Relaxed structures from a DFT study of self-trapped holes (a peroxide at charge +2) in amorphous In-Zn oxide (In:Zn = 2:1)

They can include metastable forms and reference structures, such as a clean host or a free molecule. Learned potentials proposed many of the starting structures, and made any amorphous part.

A periodic cell (In48O96Zn24, charge +2), relaxed in r2SCAN:
168
Lattice="13.0532 0 0 0 13.0532 0 0 0 13.0532" pbc="T T T"
Zn 11.406 7.17 0.04
Zn 4.543 4.542 0.337
O 0.185 7.862 0.281
In 0.923 12.159 0.335
O 6.653 3.686 0.471
O 5.23 6.351 0.528
Zn 10.246 10.967 0.463
O 4.734 11.47 0.561
O 5.228 1.01 0.68
Zn 6.561 10.619 0.713
In 11.087 0.83 0.786
O 9.25 12.809 0.807
O 11.979 11.893 0.9
In 7.367 5.538 1.015
O 2.401 0.534 1.059
O 12.738 5.053 1.062
O 2.686 5.481 1.096
O 12.95 1.667 1.186
O 9.354 4.599 1.18
Zn 3.569 7.163 1.156
O 3.28 8.972 1.38
O 7.956 7.524 1.566
O 3.998 3.175 1.733
Zn 5.886 2.487 1.844
O 11.051 7.12 2.005
In 0.229 6.899 2.142
In 4.135 12.903 2.065
Zn 9.661 8.435 2.244
Zn 7.962 13.045 2.185
In 12.365 3.394 2.265
O 10.58 2.116 2.424
Zn 8.848 3.039 2.404
O 10.264 10.315 2.423
O 7.146 11.196 2.393
O 1.218 11.498 2.375
Zn 10.228 5.514 2.723
In 0.997 0.78 2.784
O 7.413 1.786 2.802
In 12.284 10.772 2.82
In 2.716 4.335 2.978
O 6.475 5.508 3.009
O 0.44 8.847 3.015
In 2.508 9.919 3.045
In 6.736 7.585 3.322
O 1.051 2.982 3.47
O 3.996 11.466 3.526
O 1.406 5.933 3.583
O 12.308 12.975 3.742
O 11.647 4.651 3.757
O 9.021 4.374 3.862
O 8.515 8.719 3.893
Zn 5.708 10.616 3.86
O 9.053 12.915 3.918
O 2.608 0.866 4.032
In 8.817 10.83 3.964
Zn 10.675 0.959 4.111
O 5.289 8.742 4.25
O 5.347 0.904 4.52
O 3.536 3.959 4.947
In 7.29 4.87 4.875
O 12.09 10.288 4.933
In 7.36 0.695 4.954
O 2.359 9.419 5.028
O 6.975 11.472 4.995
In 0.085 5.247 5.094
In 0.425 8.678 5.148
Zn 10.239 3.781 5.295
In 1.838 2.332 5.44
Zn 4.855 2.583 5.409
O 7.038 6.879 5.382
Zn 12.813 12.119 5.394
In 3.721 12.787 5.381
O 10.121 1.872 5.743
In 8.644 8.163 5.908
O 6.681 3.132 5.956
O 9.265 10.327 6.13
O 0.376 6.954 6.18
O 1.534 12.158 6.221
In 5.276 7.98 6.281
O 11.623 4.592 6.433
O 1.255 4.115 6.459
O 0.177 1.645 6.587
O 3.481 1.579 6.605
O 8.846 4.927 6.585
O 10.493 7.813 6.636
O 4.48 11.332 6.616
O 7.972 0.102 6.928
In 3.033 5.089 6.874
In 11.205 9.974 6.923
In 2.458 10.321 6.927
In 7.408 11.003 6.931
O 11.608 12.208 7.03
O 4.871 6.05 7.121
O 7.044 8.876 7.184
O 0.371 9.466 7.286
In 10.096 0.605 7.439
In 10.487 5.933 7.632
O 3.834 8.829 7.585
In 12.597 3.267 7.745
In 7.802 3.597 7.708
In 0.491 0.023 7.872
Zn 0.569 7.381 8.092
O 2.194 6.27 8.473
O 3.681 3.818 8.604
In 3.573 1.759 8.71
O 8.792 2.07 8.657
In 4.658 11.645 8.683
O 5.274 0.627 8.817
Zn 5.243 5.135 8.839
O 2.615 11.457 8.769
Zn 7.478 7.972 8.878
O 6.777 11.349 8.897
In 7.366 0.451 8.982
O 10.929 4.234 8.954
O 11.725 1.418 9.126
O 8.946 6.683 9.084
O 11.937 6.871 9.06
O 11.089 9.684 9.063
Zn 0.058 9.926 9.213
O 1.666 1.145 9.312
In 3.48 7.812 9.327
O 9.39 12.616 9.341
O 0.641 3.835 9.464
O 6.843 4.292 9.454
O 0.049 11.805 9.533
O 5.773 8.206 9.829
O 1.33 8.587 9.755
Zn 9.615 10.741 9.847
In 10.367 7.94 10.147
In 10.225 2.67 10.19
In 2.503 4.749 10.162
O 8.483 9.194 10.162
O 4.248 5.993 10.3
In 12.279 5.246 10.388
Zn 8.363 5.467 10.469
In 1.988 12.35 10.538
In 11.566 12.774 10.56
In 6.593 10.051 10.671
O 4.697 11.037 10.786
In 0.414 2.264 10.902
O 7.049 1.081 11.079
O 3.547 0.596 11.271
O 8.793 3.763 11.32
O 1.093 5.905 11.318
In 6.698 3.165 11.466
O 11.787 3.503 11.584
O 10.713 6.152 11.588
O 3.43 8.182 11.619
O 10.275 11.475 11.568
O 0.306 0.322 11.696
O 4.624 3.437 11.726
In 5.44 7.126 11.655
In 1.319 7.987 11.706
O 10.413 1.176 11.768
In 8.716 12.955 11.825
O 1.913 3.307 11.948
O 7.478 6.413 11.94
In 5.367 12.826 11.937
O 10.78 8.805 12.107
O 1.849 10.854 12.075
O 7.158 11.598 12.078
Zn 10.286 4.422 12.586
O 6.216 9.064 12.579
In 3.736 10.018 12.567
Zn 7.984 8.146 12.725
In 3.376 2.038 12.85
Zn 1.202 4.825 12.995
O 9.616 9.135 12.971

A periodic cell (In48O96Zn24, charge +2), relaxed in HSE06:
168
Lattice="13.0532 0 0 0 13.0532 0 0 0 13.0532" pbc="T T T"
Zn 11.423 7.16 0.032
Zn 4.556 4.547 0.343
O 0.212 7.821 0.267
In 0.91 12.201 0.334
Zn 10.263 10.962 0.449
O 6.67 3.692 0.478
O 5.232 6.36 0.51
O 4.747 11.445 0.515
O 5.222 0.984 0.672
Zn 6.57 10.62 0.688
In 11.074 0.823 0.787
O 9.252 12.793 0.773
O 11.982 11.9 0.903
In 7.37 5.542 1.026
O 2.398 0.546 1.07
O 12.76 5.023 1.082
O 2.691 5.501 1.122
O 12.939 1.627 1.215
O 9.347 4.589 1.182
Zn 3.592 7.181 1.162
O 3.278 8.996 1.375
O 7.968 7.521 1.576
O 3.995 3.18 1.721
Zn 5.89 2.469 1.821
O 11.068 7.098 2.003
In 4.12 12.835 1.978
In 0.233 6.894 2.138
Zn 9.685 8.419 2.249
Zn 7.979 13.025 2.164
In 12.381 3.37 2.272
O 10.58 2.1 2.419
Zn 8.843 3.024 2.424
O 10.278 10.303 2.424
O 7.146 11.174 2.389
O 1.211 11.507 2.362
Zn 10.249 5.476 2.716
In 0.998 0.766 2.806
O 7.408 1.75 2.793
In 12.284 10.786 2.827
In 2.709 4.331 2.976
O 6.505 5.527 3.019
O 0.439 8.851 3.006
In 2.489 9.936 3.026
In 6.764 7.581 3.339
O 1.066 2.971 3.458
O 4 11.49 3.499
O 1.387 5.925 3.576
O 11.655 4.611 3.765
O 12.313 12.954 3.757
O 9.021 4.357 3.88
O 8.539 8.703 3.901
Zn 5.696 10.604 3.854
In 8.815 10.802 3.949
O 9.048 12.877 3.913
O 2.553 0.86 4.098
Zn 10.669 0.941 4.114
O 5.315 8.725 4.259
O 5.371 0.928 4.61
In 7.353 0.594 4.941
O 3.522 3.975 4.94
In 7.311 4.888 4.888
O 12.092 10.279 4.935
O 2.339 9.481 5.01
O 6.978 11.428 5.009
In 0.073 5.263 5.087
In 0.438 8.697 5.134
Zn 10.242 3.766 5.317
In 1.827 2.352 5.45
O 7.057 6.883 5.396
Zn 12.804 12.105 5.42
In 3.728 12.823 5.382
Zn 4.863 2.619 5.454
O 10.147 1.852 5.754
In 8.65 8.166 5.913
O 6.622 3.269 6.031
O 0.342 6.98 6.146
O 9.277 10.317 6.122
In 5.287 7.981 6.287
O 1.495 12.171 6.29
O 1.254 4.145 6.443
O 11.627 4.617 6.437
O 3.467 1.61 6.611
O 0.182 1.684 6.618
O 8.865 4.924 6.609
O 4.423 11.368 6.617
O 10.473 7.817 6.667
O 7.976 0.089 6.923
In 3.037 5.095 6.861
In 11.211 9.964 6.923
In 2.451 10.345 6.929
In 7.449 10.991 6.943
O 11.578 12.206 7.045
O 4.846 6.076 7.131
O 7.054 8.876 7.178
O 0.372 9.461 7.287
In 10.084 0.612 7.456
In 10.483 5.932 7.638
O 3.826 8.83 7.561
In 12.601 3.303 7.736
In 7.795 3.628 7.733
In 0.44 0.057 7.89
Zn 0.552 7.388 8.068
O 2.186 6.279 8.451
O 3.661 3.827 8.605
In 3.563 1.772 8.693
O 8.763 2.076 8.652
In 4.65 11.65 8.678
O 5.251 0.63 8.83
Zn 5.223 5.141 8.85
O 2.633 11.389 8.819
O 10.937 4.214 8.946
Zn 7.484 7.983 8.881
O 6.75 11.348 8.868
In 7.344 0.454 8.97
O 11.675 1.376 9.106
O 8.953 6.686 9.1
O 11.929 6.853 9.063
O 11.099 9.679 9.055
Zn 0.078 9.944 9.209
O 1.676 1.144 9.314
In 3.472 7.821 9.301
O 9.322 12.622 9.369
O 0.634 3.828 9.463
O 6.832 4.312 9.466
O 0.056 11.823 9.542
O 5.773 8.206 9.827
O 1.326 8.577 9.764
Zn 9.641 10.747 9.846
In 2.477 4.778 10.125
In 10.37 7.942 10.128
O 8.486 9.212 10.142
In 10.224 2.657 10.177
O 4.219 6.016 10.299
In 12.26 5.23 10.386
Zn 8.347 5.469 10.478
In 1.996 12.367 10.528
In 11.592 12.795 10.581
In 6.597 10.053 10.66
O 4.717 11.04 10.782
In 0.439 2.288 10.922
O 7.05 1.082 11.074
O 3.548 0.584 11.3
O 8.795 3.748 11.301
O 1.077 5.882 11.305
In 6.711 3.157 11.48
O 11.789 3.484 11.563
O 10.723 6.137 11.587
In 5.44 7.139 11.645
O 3.423 8.197 11.612
O 10.316 11.485 11.551
O 0.312 0.354 11.69
O 4.656 3.422 11.745
In 1.327 7.942 11.688
O 10.411 1.176 11.771
In 8.731 12.944 11.784
O 1.937 3.312 11.947
O 7.468 6.407 11.949
In 5.379 12.826 11.909
O 10.766 8.778 12.09
O 1.853 10.916 12.087
O 7.169 11.605 12.053
In 3.706 10.03 12.538
Zn 10.265 4.414 12.573
O 6.245 9.058 12.556
Zn 7.991 8.135 12.736
In 3.395 2.042 12.848
O 9.64 9.129 12.937
Zn 1.227 4.831 13.004

A periodic cell (In48O96Zn24, charge +1, net moment 1 μB), relaxed in HSE06:
168
Lattice="13.0532 0 0 0 13.0532 0 0 0 13.0532" pbc="T T T"
O 9.858 8.919 0.233
Zn 4.566 4.542 0.313
O 0.147 7.801 0.317
O 6.637 3.727 0.401
In 0.917 12.187 0.352
O 5.153 6.367 0.502
Zn 10.237 10.842 0.478
O 4.735 11.412 0.526
O 5.244 0.974 0.681
Zn 6.559 10.589 0.711
In 11.055 0.737 0.833
O 9.23 12.723 0.811
O 11.972 11.831 0.889
O 12.56 4.929 1.034
In 7.44 5.506 1.016
O 2.434 0.525 1.122
O 2.598 5.466 1.096
Zn 3.455 7.168 1.058
O 12.929 1.55 1.236
O 9.443 4.63 1.214
O 3.265 8.988 1.392
O 7.94 7.442 1.637
O 3.981 3.185 1.694
Zn 5.891 2.507 1.77
In 4.193 12.818 1.999
Zn 7.934 0.006 2.168
In 0.02 6.928 2.152
In 12.371 3.275 2.311
Zn 9.7 8.418 2.283
O 10.56 2.034 2.426
Zn 8.872 3.028 2.384
O 7.072 11.218 2.405
O 1.192 11.519 2.381
O 10.262 10.37 2.552
O 11.069 7.126 2.683
In 1.013 0.72 2.814
O 7.396 1.802 2.752
In 2.671 4.334 2.942
Zn 10.218 5.466 2.893
In 12.264 10.804 2.866
O 6.481 5.437 3.015
O 0.449 8.897 3.028
In 2.47 9.933 3.039
In 6.707 7.515 3.325
O 1.101 2.922 3.43
O 1.243 5.888 3.491
O 3.976 11.476 3.517
O 11.638 4.41 3.842
O 12.291 12.948 3.789
O 9.002 4.286 3.907
O 8.403 8.756 3.885
Zn 5.664 10.559 3.871
In 8.72 10.844 3.944
O 8.953 12.928 3.948
Zn 10.623 0.904 4.127
O 2.42 0.764 4.247
O 5.283 8.681 4.275
O 5.292 0.915 4.481
O 3.495 3.993 4.909
In 7.288 4.82 4.879
In 7.286 0.709 4.959
O 12.146 10.308 4.992
O 6.88 11.475 5.029
In 0.028 5.267 5.073
In 0.451 8.697 5.133
O 2.318 9.554 5.056
Zn 10.254 3.709 5.328
Zn 4.825 2.617 5.365
O 7.044 6.827 5.387
In 3.748 12.794 5.405
In 1.791 2.331 5.481
Zn 12.841 12.163 5.459
O 10.101 1.824 5.761
O 6.692 3.055 5.906
In 8.622 8.173 5.857
O 0.612 6.948 6.13
O 9.205 10.355 6.077
In 5.308 7.93 6.295
O 1.222 4.141 6.414
O 11.606 4.652 6.441
O 1.439 12.14 6.452
O 3.502 1.63 6.595
O 8.807 4.865 6.622
O 10.443 7.796 6.608
O 0.139 1.708 6.675
O 4.41 11.374 6.685
In 2.988 5.098 6.847
In 11.143 10.012 6.824
O 7.879 0.106 6.948
In 7.367 10.983 6.934
In 2.439 10.32 7.021
O 11.527 12.274 7.05
O 4.827 6.015 7.112
O 7.077 8.832 7.212
O 0.327 9.363 7.346
In 9.972 0.572 7.43
In 10.417 5.907 7.618
O 3.865 8.787 7.553
In 7.791 3.505 7.71
In 12.603 3.361 7.761
In 0.346 0.091 7.976
Zn 0.697 7.467 8.012
O 2.212 6.288 8.472
O 3.548 3.832 8.6
In 3.583 1.78 8.675
O 8.863 2.031 8.657
Zn 5.182 5.054 8.82
O 10.925 9.806 8.846
In 4.66 11.619 8.751
O 5.232 0.596 8.885
O 12.022 6.791 8.861
Zn 7.569 7.965 8.94
O 2.67 11.257 8.927
O 6.771 11.317 8.9
In 7.332 0.462 9.022
O 10.945 4.207 8.962
O 9.049 6.693 9.151
O 1.722 1.107 9.317
O 6.569 3.889 9.291
In 3.592 7.808 9.336
O 11.861 1.434 9.374
Zn 12.942 9.868 9.381
O 9.309 12.642 9.408
O 0.662 3.872 9.461
O 1.525 8.555 9.533
O 0.03 11.779 9.576
Zn 9.562 10.775 9.84
In 10.586 8.022 9.912
O 5.819 8.193 9.862
In 2.511 4.745 10.236
In 10.229 2.713 10.297
In 12.284 5.295 10.333
O 4.277 5.995 10.307
O 8.555 9.167 10.257
In 1.98 12.345 10.543
In 6.645 10.032 10.712
In 11.606 12.756 10.682
Zn 8.864 5.657 10.849
O 4.754 10.992 10.832
In 0.389 2.273 10.857
O 12.247 8.804 11.007
O 7.049 1.069 11.101
O 8.711 3.787 11.205
O 1.066 5.929 11.304
O 3.53 0.528 11.365
In 6.686 3.199 11.368
O 11.811 3.602 11.585
O 10.737 6.339 11.568
In 1.131 8.039 11.576
O 3.314 8.185 11.617
O 10.284 11.425 11.578
O 0.35 0.339 11.726
O 4.593 3.412 11.716
In 5.519 7.135 11.685
O 10.419 1.163 11.839
In 8.729 12.941 11.827
In 5.382 12.81 11.938
O 1.869 3.306 11.958
O 7.534 6.448 12.022
O 1.819 10.874 12.095
O 7.176 11.595 12.088
O 6.337 9.023 12.592
In 3.667 10.003 12.552
Zn 11.421 8.025 12.68
Zn 8.15 8.177 12.822
In 3.357 2.033 12.855
Zn 10.859 4.737 12.945
Zn 1.122 4.864 12.998

A periodic cell (In48O96Zn24, charge +1, net moment 1 μB), relaxed in HSE06:
168
Lattice="13.0532 0 0 0 13.0532 0 0 0 13.0532" pbc="T T T"
O 9.86 8.904 0.203
Zn 4.553 4.572 0.35
O 0.164 7.794 0.308
O 6.696 3.718 0.449
In 0.893 12.235 0.352
O 5.231 6.365 0.537
Zn 10.243 10.883 0.496
O 4.727 11.443 0.505
O 5.213 0.984 0.671
Zn 6.537 10.593 0.712
In 11.046 0.759 0.813
O 9.224 12.718 0.801
Zn 3.449 7.22 0.937
O 11.966 11.845 0.915
O 12.562 4.919 1.002
In 7.43 5.562 0.964
O 2.413 0.561 1.077
O 2.647 5.471 1.066
O 12.926 1.548 1.224
O 9.422 4.662 1.209
O 7.967 7.556 1.543
O 3.332 9.025 1.485
O 4 3.195 1.725
Zn 5.897 2.496 1.773
In 4.133 12.827 1.977
In 0.027 6.932 2.148
Zn 9.669 8.408 2.24
Zn 7.93 13.046 2.173
In 12.37 3.285 2.294
O 10.543 2.057 2.4
Zn 8.835 3.046 2.353
O 7.095 11.189 2.41
O 1.211 11.55 2.382
O 10.258 10.33 2.472
O 11.05 7.123 2.584
O 7.399 1.777 2.747
In 1.023 0.743 2.822
In 12.285 10.798 2.849
In 2.681 4.342 2.942
Zn 10.213 5.462 2.885
O 6.578 5.532 2.992
O 0.428 8.912 3.009
In 2.47 9.948 3.069
In 6.736 7.576 3.318
O 1.086 2.928 3.429
O 1.242 5.857 3.455
O 3.989 11.513 3.523
O 11.63 4.425 3.823
O 12.291 12.977 3.761
O 8.994 4.274 3.906
O 8.491 8.707 3.872
Zn 5.665 10.608 3.895
In 8.751 10.813 3.946
O 8.993 12.89 3.925
Zn 10.624 0.924 4.109
O 2.542 0.844 4.152
O 5.337 8.726 4.3
O 5.381 0.918 4.643
O 3.516 3.993 4.923
In 7.309 4.861 4.899
In 7.359 0.618 5.018
O 12.107 10.326 4.95
In 0.036 5.243 5.065
In 0.403 8.706 5.13
O 2.298 9.51 5.055
O 6.944 11.437 5.055
Zn 10.245 3.692 5.317
Zn 4.846 2.617 5.448
O 7.06 6.866 5.386
Zn 12.802 12.176 5.431
In 3.737 12.815 5.418
In 1.805 2.326 5.47
O 10.081 1.808 5.759
In 8.666 8.152 5.888
O 6.645 3.198 6
O 0.466 6.955 6.074
O 9.255 10.304 6.058
In 5.338 7.96 6.312
O 1.469 12.157 6.318
O 1.228 4.12 6.413
O 11.611 4.582 6.437
O 3.464 1.619 6.634
O 8.825 4.884 6.623
O 10.481 7.775 6.632
O 4.413 11.348 6.635
O 0.163 1.654 6.655
In 3.023 5.058 6.851
In 11.199 10.031 6.863
O 8.002 0.039 6.995
In 2.407 10.324 6.989
In 7.457 10.951 6.967
O 11.556 12.252 7.048
O 4.831 6.065 7.162
O 7.128 8.819 7.257
O 0.308 9.428 7.354
In 10.095 0.65 7.512
O 3.88 8.844 7.534
In 10.447 5.879 7.601
In 12.6 3.296 7.749
In 7.783 3.574 7.759
In 0.432 0.013 7.938
Zn 0.63 7.396 7.999
O 2.19 6.219 8.422
O 3.591 3.795 8.623
In 3.553 1.74 8.731
O 8.8 2.033 8.674
In 4.649 11.616 8.689
O 5.247 0.591 8.837
O 2.618 11.492 8.79
Zn 5.18 5.074 8.863
O 12.013 6.746 8.871
O 10.846 9.808 8.874
O 6.763 11.297 8.903
In 7.334 0.45 9.021
O 10.92 4.186 8.965
Zn 7.541 7.934 9.002
O 9.052 6.693 9.149
O 11.646 1.346 9.18
In 3.523 7.747 9.218
O 1.644 1.134 9.34
O 6.655 4.051 9.387
Zn 13.037 9.815 9.382
O 0.621 3.816 9.464
O 0.015 11.75 9.57
O 9.27 12.601 9.563
O 1.638 8.625 9.656
In 10.602 7.996 9.878
O 5.763 8.192 9.855
Zn 9.499 10.7 9.935
In 2.457 4.775 10.154
In 10.21 2.684 10.289
In 12.255 5.251 10.34
O 4.213 6.024 10.312
O 8.489 9.102 10.427
In 1.974 12.345 10.549
In 11.554 12.72 10.611
In 6.542 10.039 10.697
Zn 8.838 5.625 10.813
O 4.662 11.009 10.794
In 0.415 2.273 10.918
O 12.229 8.769 10.994
O 7.025 1.08 11.105
O 3.53 0.598 11.289
O 8.755 3.772 11.271
O 1.028 5.903 11.285
In 6.714 3.213 11.418
O 11.804 3.539 11.581
O 10.726 6.308 11.578
In 1.163 8.012 11.566
O 10.288 11.353 11.64
O 0.284 0.335 11.694
In 5.45 7.14 11.688
O 10.425 1.114 11.815
O 4.638 3.441 11.762
In 8.7 12.929 11.814
In 5.351 12.823 11.912
O 1.894 3.32 11.958
O 7.509 6.451 11.97
O 3.33 8.065 11.95
O 1.832 10.928 12.12
O 7.135 11.594 12.071
Zn 11.447 7.954 12.647
Zn 8.132 8.227 12.608
O 6.285 9.04 12.581
In 3.642 9.996 12.613
In 3.386 2.067 12.846
Zn 10.837 4.715 12.938
Zn 1.151 4.881 12.998
